Relaxed structures from a DFT study of Sb on Ir's site at the top of the slip by 1/6[11-2] on (111) in Ir (Fm-3m)

They can include metastable forms and reference structures, such as a clean host or a free molecule. Learned potentials proposed many of the starting structures, and made any amorphous part.

A guest at one site (Ir119Sb), relaxed in r2SCAN with the slip held:
120
Lattice="8.1569 -4.7094 0 0 9.4187 0 -0.571 1.2401 22.2693" pbc="T T T"
Ir 5.44 -1.571 1.071
Ir 1.36 0.785 1.071
Ir 4.078 0.785 1.073
Ir 6.798 0.784 1.071
Ir -0.002 3.14 1.075
Ir 2.719 3.14 1.072
Ir 5.44 3.14 1.074
Ir 1.36 5.496 1.071
Ir 4.078 5.495 1.07
Ir 6.797 5.493 1.071
Ir -0.001 7.849 1.069
Ir 2.719 7.848 1.076
Ir 4.077 -0.785 3.286
Ir 6.794 -0.784 3.295
Ir 0 1.571 3.285
Ir 2.719 1.57 3.293
Ir 5.437 1.572 3.285
Ir 1.36 3.924 3.286
Ir 4.079 3.923 3.286
Ir 6.8 3.925 3.293
Ir 0 6.278 3.287
Ir 2.719 6.277 3.295
Ir 5.438 6.279 3.286
Ir 1.361 8.633 3.285
Ir 6.799 -2.36 5.51
Ir 2.72 -0.001 5.507
Ir 5.448 -0.003 5.495
Ir 6.795 2.349 5.508
Ir 1.359 2.357 5.508
Ir 4.08 2.355 5.508
Ir 0.004 4.708 5.509
Ir 2.721 4.719 5.495
Ir 5.433 4.711 5.509
Ir 1.357 7.068 5.51
Ir 4.08 7.069 5.508
Ir -0.012 9.411 5.488
Ir 5.443 -1.57 7.722
Ir 1.34 0.774 7.684
Ir 4.092 0.777 7.706
Ir 6.802 0.782 7.723
Ir 0.004 3.139 7.729
Ir 5.434 3.137 7.731
Ir 2.718 3.157 7.706
Ir 1.362 5.499 7.722
Ir 4.079 5.498 7.722
Ir 6.795 5.49 7.721
Ir -0.004 7.848 7.722
Ir 2.721 7.853 7.73
Ir 4.091 -0.835 9.936
Ir 6.788 -0.784 9.937
Ir -0.028 1.577 9.929
Ir 5.472 1.577 9.94
Ir 6.804 3.927 9.933
Ir 1.32 3.961 9.933
Ir 4.101 3.951 9.94
Ir 0.003 6.281 9.937
Ir 2.717 6.27 9.936
Ir 5.44 6.282 9.935
Ir 1.352 8.608 9.931
Sb 2.725 1.572 9.997
Ir 4.865 -1.903 12.27
Ir 7.585 -1.896 12.267
Ir 0.775 0.448 12.268
Ir 3.534 0.427 12.308
Ir 6.228 0.458 12.269
Ir 2.139 2.846 12.304
Ir 4.867 2.809 12.28
Ir 7.584 2.811 12.266
Ir 0.785 5.164 12.271
Ir 3.51 5.167 12.269
Ir 6.225 5.163 12.265
Ir 2.149 7.517 12.267
Ir 7.587 -3.466 14.471
Ir 3.505 -1.124 14.493
Ir 6.223 -1.117 14.475
Ir 2.146 1.239 14.471
Ir 4.873 1.244 14.485
Ir 7.584 1.241 14.474
Ir 0.78 3.598 14.494
Ir 3.512 3.596 14.484
Ir 6.231 3.598 14.48
Ir 2.144 5.948 14.474
Ir 4.869 5.948 14.474
Ir 0.792 8.304 14.471
Ir 6.227 -2.685 16.69
Ir 2.146 -0.329 16.69
Ir 4.869 -0.33 16.692
Ir 7.587 -0.33 16.686
Ir 0.788 2.023 16.691
Ir 3.507 2.025 16.688
Ir 6.226 2.027 16.693
Ir 2.149 4.38 16.693
Ir 4.869 4.381 16.693
Ir 7.585 4.379 16.688
Ir 0.788 6.734 16.689
Ir 3.506 6.735 16.686
Ir 4.867 -1.901 18.908
Ir 7.584 -1.899 18.909
Ir 0.789 0.455 18.907
Ir 3.508 0.454 18.909
Ir 6.227 0.456 18.91
Ir 2.149 2.81 18.907
Ir 4.867 2.81 18.907
Ir 7.587 2.81 18.908
Ir 0.788 5.164 18.909
Ir 3.508 5.165 18.908
Ir 6.227 5.165 18.91
Ir 2.147 7.519 18.91
Ir 7.586 -3.469 21.124
Ir 3.508 -1.114 21.126
Ir 6.227 -1.115 21.124
Ir 2.147 1.241 21.123
Ir 4.866 1.242 21.127
Ir 7.586 1.24 21.125
Ir 0.79 3.595 21.124
Ir 3.506 3.592 21.124
Ir 6.225 3.595 21.125
Ir 2.148 5.949 21.123
Ir 4.867 5.95 21.125
Ir 0.789 8.304 21.126

A guest at one site (Ir119Sb), relaxed in r2SCAN with the slip held:
120
Lattice="8.1569 -4.7094 0 0 9.4187 0 -0.571 1.2401 22.2693" pbc="T T T"
Ir 5.435 -1.569 1.075
Ir 1.359 0.785 1.071
Ir 4.078 0.787 1.066
Ir 6.798 0.785 1.069
Ir 0 3.14 1.065
Ir 2.719 3.139 1.066
Ir 5.441 3.141 1.077
Ir 1.359 5.492 1.076
Ir 4.078 5.495 1.069
Ir 6.797 5.494 1.065
Ir 0.001 7.849 1.065
Ir 2.718 7.848 1.065
Ir 4.086 -0.789 3.274
Ir 6.802 -0.785 3.289
Ir -0.001 1.571 3.284
Ir 2.719 1.569 3.285
Ir 5.435 1.566 3.29
Ir 1.36 3.934 3.273
Ir 4.074 3.924 3.291
Ir 6.79 3.92 3.273
Ir -0.001 6.283 3.29
Ir 2.721 6.282 3.289
Ir 5.44 6.276 3.289
Ir 1.36 8.633 3.284
Ir 6.801 -2.356 5.514
Ir 2.735 -0.009 5.483
Ir 5.442 -0.005 5.507
Ir 1.36 2.376 5.483
Ir 4.076 2.352 5.514
Ir 6.794 2.352 5.507
Ir 0 4.713 5.51
Ir 2.718 4.715 5.507
Ir 5.434 4.708 5.507
Ir 1.361 7.067 5.514
Ir 4.082 7.063 5.51
Ir -0.018 9.407 5.479
Ir 5.438 -1.568 7.733
Ir 4.109 0.783 7.735
Ir 6.797 0.785 7.73
Ir 5.439 3.14 7.729
Ir -0.013 3.167 7.733
Ir 2.733 3.168 7.733
Ir 1.361 5.494 7.733
Ir 4.077 5.494 7.731
Ir 6.764 5.492 7.725
Ir -0.019 7.82 7.725
Ir 2.736 7.824 7.736
Sb 1.363 0.788 7.772
Ir 4.07 -0.779 9.946
Ir 6.792 -0.783 9.945
Ir 5.449 1.572 9.94
Ir 1.361 3.915 9.944
Ir 4.087 3.933 9.941
Ir 6.8 3.926 9.933
Ir -0.003 6.27 9.939
Ir 2.718 6.274 9.947
Ir 5.429 6.282 9.938
Ir -0.031 1.572 9.987
Ir 2.766 1.598 9.994
Ir 1.347 8.603 9.986
Ir 4.868 -1.898 12.268
Ir 7.584 -1.89 12.286
Ir 3.507 0.447 12.279
Ir 0.794 0.459 12.271
Ir 6.223 0.46 12.266
Ir 2.14 2.813 12.279
Ir 4.861 2.807 12.267
Ir 7.587 2.809 12.258
Ir 0.79 5.164 12.268
Ir 3.51 5.158 12.267
Ir 6.226 5.167 12.258
Ir 2.157 7.513 12.286
Ir 7.585 -3.471 14.472
Ir 3.509 -1.118 14.482
Ir 6.227 -1.114 14.471
Ir 2.148 1.24 14.476
Ir 4.867 1.24 14.472
Ir 7.586 1.242 14.468
Ir 0.786 3.598 14.481
Ir 3.508 3.595 14.473
Ir 6.227 3.596 14.469
Ir 4.869 5.948 14.468
Ir 2.149 5.95 14.47
Ir 0.786 8.304 14.471
Ir 6.225 -2.684 16.686
Ir 2.149 -0.331 16.687
Ir 4.867 -0.328 16.688
Ir 7.585 -0.328 16.687
Ir 0.788 2.024 16.686
Ir 3.509 2.026 16.685
Ir 6.227 2.025 16.684
Ir 2.148 4.379 16.686
Ir 4.867 4.38 16.686
Ir 7.585 4.379 16.684
Ir 0.788 6.735 16.688
Ir 3.508 6.733 16.686
Ir 4.868 -1.9 18.905
Ir 7.587 -1.9 18.903
Ir 0.788 0.456 18.903
Ir 3.507 0.456 18.906
Ir 6.227 0.456 18.906
Ir 2.147 2.808 18.903
Ir 4.866 2.81 18.906
Ir 7.586 2.81 18.906
Ir 0.789 5.165 18.904
Ir 3.508 5.164 18.906
Ir 6.226 5.164 18.904
Ir 2.148 7.519 18.906
Ir 7.586 -3.469 21.12
Ir 3.509 -1.115 21.121
Ir 6.225 -1.114 21.124
Ir 2.147 1.241 21.12
Ir 4.868 1.239 21.121
Ir 7.587 1.241 21.121
Ir 0.788 3.595 21.121
Ir 3.508 3.595 21.124
Ir 6.225 3.595 21.121
Ir 4.867 5.949 21.122
Ir 2.148 5.95 21.121
Ir 0.788 8.302 21.123

A guest at one site (Ir119Sb), relaxed in r2SCAN with the slip held:
120
Lattice="8.1569 -4.7094 0 0 9.4187 0 -0.571 1.2401 22.2693" pbc="T T T"
Ir 5.44 -1.574 1.07
Ir 1.36 0.784 1.063
Ir 4.087 0.779 1.052
Ir 6.802 0.785 1.071
Ir -0.001 3.141 1.063
Ir 2.72 3.14 1.064
Ir 5.435 3.136 1.07
Ir 1.36 5.505 1.052
Ir 4.074 5.494 1.071
Ir 6.788 5.488 1.054
Ir -0.002 7.853 1.07
Ir 2.721 7.853 1.07
Ir 4.084 -0.786 3.289
Ir 6.798 -0.786 3.291
Ir -0.02 1.558 3.255
Ir 2.737 1.559 3.256
Ir 5.442 1.567 3.29
Ir 1.36 3.949 3.256
Ir 4.078 3.923 3.292
Ir 6.793 3.923 3.289
Ir 0 6.285 3.289
Ir 2.719 6.283 3.289
Ir 5.433 6.276 3.289
Ir 1.36 8.634 3.292
Ir 6.767 -2.354 5.517
Ir 2.736 -0.026 5.518
Ir 5.438 -0.001 5.517
Sb 1.356 2.353 5.512
Ir 4.11 2.355 5.519
Ir 6.799 2.355 5.519
Ir -0.015 4.736 5.515
Ir 2.736 4.737 5.517
Ir 5.437 4.709 5.517
Ir 1.359 7.064 5.517
Ir 4.078 7.064 5.518
Ir -0.016 9.392 5.517
Ir 5.433 -1.565 7.74
Ir 4.078 0.785 7.737
Ir 6.793 0.787 7.74
Ir 5.443 3.143 7.74
Ir 1.359 5.494 7.736
Ir 4.084 5.496 7.74
Ir 6.799 5.496 7.738
Ir 0.001 7.843 7.741
Ir 2.718 7.845 7.741
Ir 1.359 0.764 7.775
Ir -0.016 3.148 7.775
Ir 2.735 3.15 7.771
Ir 4.072 -0.786 9.944
Ir 5.437 1.574 9.943
Ir 6.801 3.925 9.943
Ir -0.004 6.274 9.945
Ir 2.722 6.275 9.943
Ir 5.441 6.282 9.944
Ir 6.794 -0.775 9.962
Ir -0.008 1.566 9.955
Ir 2.722 1.569 9.953
Ir 1.359 3.927 9.953
Ir 4.08 3.926 9.959
Ir 1.367 8.627 9.962
Ir 4.867 -1.901 12.266
Ir 7.586 -1.898 12.273
Ir 0.789 0.454 12.272
Ir 3.509 0.456 12.27
Ir 6.225 0.452 12.262
Ir 2.146 2.809 12.267
Ir 4.868 2.812 12.269
Ir 7.585 2.81 12.266
Ir 0.79 5.165 12.271
Ir 3.509 5.164 12.27
Ir 6.227 5.166 12.263
Ir 2.144 7.52 12.262
Ir 7.584 -3.47 14.469
Ir 3.507 -1.115 14.467
Ir 6.225 -1.114 14.47
Ir 2.149 1.24 14.471
Ir 4.868 1.241 14.469
Ir 7.584 1.239 14.467
Ir 0.79 3.596 14.47
Ir 3.508 3.595 14.469
Ir 6.227 3.595 14.469
Ir 2.148 5.949 14.468
Ir 4.866 5.95 14.47
Ir 0.789 8.304 14.471
Ir 6.227 -2.684 16.683
Ir 2.148 -0.329 16.685
Ir 4.868 -0.33 16.684
Ir 7.587 -0.33 16.682
Ir 0.788 2.025 16.681
Ir 3.507 2.026 16.684
Ir 6.227 2.025 16.683
Ir 2.147 4.379 16.683
Ir 4.867 4.379 16.684
Ir 7.586 4.38 16.684
Ir 0.788 6.734 16.683
Ir 3.507 6.735 16.683
Ir 4.866 -1.901 18.901
Ir 7.586 -1.899 18.901
Ir 0.789 0.454 18.904
Ir 3.509 0.455 18.901
Ir 6.225 0.456 18.903
Ir 2.148 2.811 18.9
Ir 4.868 2.809 18.901
Ir 7.586 2.811 18.901
Ir 0.789 5.165 18.901
Ir 3.508 5.165 18.905
Ir 6.225 5.164 18.9
Ir 2.148 7.52 18.9
Ir 7.586 -3.47 21.114
Ir 3.507 -1.115 21.119
Ir 6.226 -1.114 21.115
Ir 2.148 1.24 21.114
Ir 4.865 1.241 21.125
Ir 7.586 1.24 21.114
Ir 0.788 3.595 21.12
Ir 3.507 3.596 21.115
Ir 6.226 3.594 21.119
Ir 2.148 5.949 21.115
Ir 4.869 5.951 21.124
Ir 0.789 8.303 21.125

A guest at one site (Ir119Sb), relaxed in r2SCAN with the slip held:
120
Lattice="8.1569 -4.7094 0 0 9.4187 0 -0.571 1.2401 22.2693" pbc="T T T"
Ir 1.34 0.773 1.037
Ir 4.097 0.774 1.036
Ir 2.719 3.163 1.036
Ir 5.443 -1.572 1.068
Ir 6.801 0.781 1.068
Ir 0.002 3.138 1.072
Ir 5.436 3.138 1.073
Ir 1.36 5.499 1.068
Ir 4.078 5.499 1.068
Ir 6.793 5.492 1.069
Ir -0.004 7.847 1.069
Ir 2.72 7.851 1.072
Ir 4.094 -0.812 3.297
Ir 6.797 -0.785 3.295
Ir -0.032 1.57 3.294
Sb 2.72 1.57 3.295
Ir 5.47 1.57 3.296
Ir 6.798 3.924 3.295
Ir 1.342 3.951 3.295
Ir 4.095 3.952 3.295
Ir 0 6.28 3.296
Ir 2.719 6.279 3.295
Ir 5.438 6.278 3.295
Ir 1.343 8.606 3.295
Ir 6.795 -2.352 5.525
Ir 5.435 0.001 5.522
Ir 6.801 2.357 5.524
Ir -0.006 4.711 5.523
Ir 2.719 4.707 5.52
Ir 5.442 4.711 5.524
Ir 1.36 7.061 5.524
Ir 4.078 7.059 5.523
Ir 0.001 9.42 5.521
Ir 2.72 -0.024 5.557
Ir 1.342 2.367 5.557
Ir 4.097 2.365 5.558
Ir 5.434 -1.57 7.739
Ir 1.361 0.785 7.745
Ir 4.079 0.783 7.747
Ir 6.794 0.789 7.739
Ir 2.718 3.141 7.746
Ir 1.358 5.491 7.738
Ir 4.08 5.49 7.738
Ir 6.8 5.498 7.74
Ir 0.004 7.848 7.739
Ir -0.012 3.144 7.756
Ir 5.451 3.147 7.756
Ir 2.717 7.838 7.757
Ir 4.079 -0.786 9.949
Ir 6.799 -0.786 9.938
Ir 0 1.566 9.949
Ir 2.72 1.572 9.943
Ir 5.438 1.57 9.948
Ir 1.359 3.925 9.948
Ir 4.079 3.925 9.949
Ir 6.795 3.925 9.938
Ir 0.001 6.278 9.946
Ir 2.719 6.28 9.938
Ir 5.438 6.281 9.945
Ir 1.357 8.635 9.95
Ir 4.867 -1.9 12.265
Ir 7.585 -1.898 12.266
Ir 0.787 0.455 12.266
Ir 3.507 0.455 12.265
Ir 6.228 0.455 12.263
Ir 2.147 2.808 12.264
Ir 4.868 2.81 12.264
Ir 7.585 2.81 12.262
Ir 0.789 5.166 12.266
Ir 3.508 5.165 12.262
Ir 6.226 5.164 12.264
Ir 2.148 7.519 12.267
Ir 7.585 -3.469 14.467
Ir 3.507 -1.115 14.468
Ir 6.227 -1.115 14.467
Ir 2.148 1.241 14.465
Ir 4.866 1.241 14.467
Ir 7.586 1.24 14.467
Ir 0.79 3.595 14.465
Ir 3.505 3.594 14.464
Ir 6.226 3.595 14.467
Ir 2.148 5.949 14.466
Ir 4.868 5.95 14.467
Ir 0.789 8.303 14.467
Ir 6.226 -2.685 16.68
Ir 2.148 -0.331 16.682
Ir 4.869 -0.329 16.679
Ir 7.584 -0.329 16.682
Ir 0.789 2.025 16.68
Ir 3.507 2.025 16.679
Ir 6.227 2.024 16.679
Ir 2.148 4.38 16.679
Ir 4.868 4.38 16.682
Ir 7.584 4.38 16.678
Ir 0.789 6.736 16.68
Ir 3.507 6.735 16.679
Ir 4.867 -1.9 18.899
Ir 7.586 -1.899 18.895
Ir 0.789 0.454 18.894
Ir 3.506 0.455 18.894
Ir 6.225 0.456 18.905
Ir 2.148 2.81 18.9
Ir 4.867 2.811 18.895
Ir 7.586 2.81 18.899
Ir 0.789 5.164 18.895
Ir 3.508 5.164 18.895
Ir 6.228 5.165 18.905
Ir 2.148 7.518 18.905
Ir 7.576 -3.475 21.101
Ir 3.509 -1.11 21.119
Ir 6.229 -1.119 21.12
Ir 2.149 1.239 21.112
Ir 4.877 1.235 21.101
Ir 7.59 1.24 21.12
Ir 0.787 3.596 21.113
Ir 3.508 3.595 21.114
Ir 6.224 3.591 21.119
Ir 4.862 5.949 21.12
Ir 2.149 5.96 21.101
Ir 0.786 8.309 21.12

A guest at one site (Ir119Sb), relaxed in r2SCAN with the slip held:
120
Lattice="8.1569 -4.7094 0 0 9.4187 0 -0.571 1.2401 22.2693" pbc="T T T"
Ir 5.438 -1.57 1.076
Sb 1.36 0.785 1.076
Ir 4.11 0.785 1.076
Ir 6.798 0.784 1.075
Ir 5.438 3.14 1.076
Ir -0.016 3.167 1.074
Ir 2.734 3.166 1.075
Ir 1.359 5.494 1.075
Ir 4.077 5.494 1.075
Ir 6.766 5.494 1.076
Ir -0.016 7.823 1.076
Ir 2.735 7.821 1.077
Ir 4.076 -0.784 3.299
Ir 6.792 -0.783 3.302
Ir -0.018 1.58 3.335
Ir 2.74 1.582 3.336
Ir 5.442 1.573 3.303
Ir 1.359 3.922 3.298
Ir 4.083 3.926 3.302
Ir 6.799 3.926 3.299
Ir 0 6.275 3.301
Ir 2.719 6.273 3.302
Ir 5.434 6.283 3.301
Ir 1.359 8.61 3.335
Ir 6.788 -2.35 5.54
Ir 2.721 -0.001 5.529
Ir 5.436 0.003 5.523
Ir 1.36 2.356 5.529
Ir 4.087 2.36 5.541
Ir 6.802 2.355 5.522
Ir -0.002 4.705 5.522
Ir 2.721 4.706 5.522
Ir 5.441 4.713 5.523
Ir 1.359 7.054 5.54
Ir 4.074 7.064 5.522
Ir -0.002 9.419 5.528
Ir 5.439 -1.57 7.735
Ir 1.36 0.785 7.738
Ir 4.079 0.784 7.744
Ir 6.797 0.785 7.741
Ir 0.001 3.14 7.743
Ir 2.719 3.14 7.744
Ir 5.435 3.139 7.734
Ir 1.36 5.496 7.734
Ir 4.078 5.494 7.74
Ir 6.798 5.494 7.744
Ir -0.001 7.849 7.744
Ir 2.719 7.849 7.744
Ir 4.077 -0.788 9.941
Ir 6.796 -0.785 9.943
Ir 0.002 1.57 9.942
Ir 2.719 1.57 9.941
Ir 5.439 1.572 9.943
Ir 1.357 3.925 9.94
Ir 4.08 3.924 9.944
Ir 6.798 3.926 9.94
Ir 0.002 6.277 9.944
Ir 2.719 6.278 9.942
Ir 5.437 6.28 9.942
Ir 1.359 8.635 9.941
Ir 4.868 -1.9 12.261
Ir 7.587 -1.901 12.26
Ir 0.786 0.455 12.259
Ir 3.507 0.458 12.263
Ir 6.227 0.456 12.262
Ir 2.15 2.808 12.262
Ir 4.866 2.81 12.263
Ir 7.586 2.809 12.262
Ir 0.788 5.164 12.261
Ir 3.506 5.164 12.261
Ir 6.226 5.165 12.26
Ir 2.149 7.52 12.262
Ir 7.586 -3.469 14.462
Ir 3.509 -1.115 14.462
Ir 6.224 -1.114 14.465
Ir 2.147 1.241 14.463
Ir 4.868 1.239 14.463
Ir 7.587 1.241 14.463
Ir 0.789 3.594 14.462
Ir 3.51 3.596 14.467
Ir 6.225 3.595 14.462
Ir 4.865 5.949 14.462
Ir 2.147 5.95 14.461
Ir 0.788 8.302 14.464
Ir 6.227 -2.684 16.673
Ir 2.147 -0.33 16.673
Ir 4.865 -0.329 16.683
Ir 7.586 -0.33 16.672
Ir 0.788 2.025 16.679
Ir 3.508 2.026 16.673
Ir 6.226 2.025 16.677
Ir 2.148 4.38 16.673
Ir 4.869 4.381 16.683
Ir 7.586 4.379 16.672
Ir 0.789 6.733 16.683
Ir 3.507 6.734 16.676
Ir 4.869 -1.904 18.9
Ir 7.584 -1.899 18.893
Ir 3.517 0.45 18.882
Ir 0.788 0.454 18.893
Ir 6.231 0.455 18.9
Ir 2.149 2.81 18.894
Ir 4.864 2.806 18.9
Ir 7.584 2.814 18.9
Ir 0.788 5.176 18.882
Ir 3.503 5.164 18.9
Ir 6.217 5.159 18.881
Ir 2.151 7.524 18.9
Ir 7.567 -3.481 21.086
Ir 3.513 -1.117 21.118
Ir 6.229 -1.116 21.121
Ir 2.166 1.23 21.085
Ir 4.871 1.237 21.118
Ir 7.586 1.245 21.118
Ir 0.789 3.618 21.085
Ir 3.506 3.593 21.122
Ir 6.222 3.593 21.117
Ir 4.862 5.946 21.118
Ir 2.147 5.953 21.118
Ir 0.789 8.307 21.122
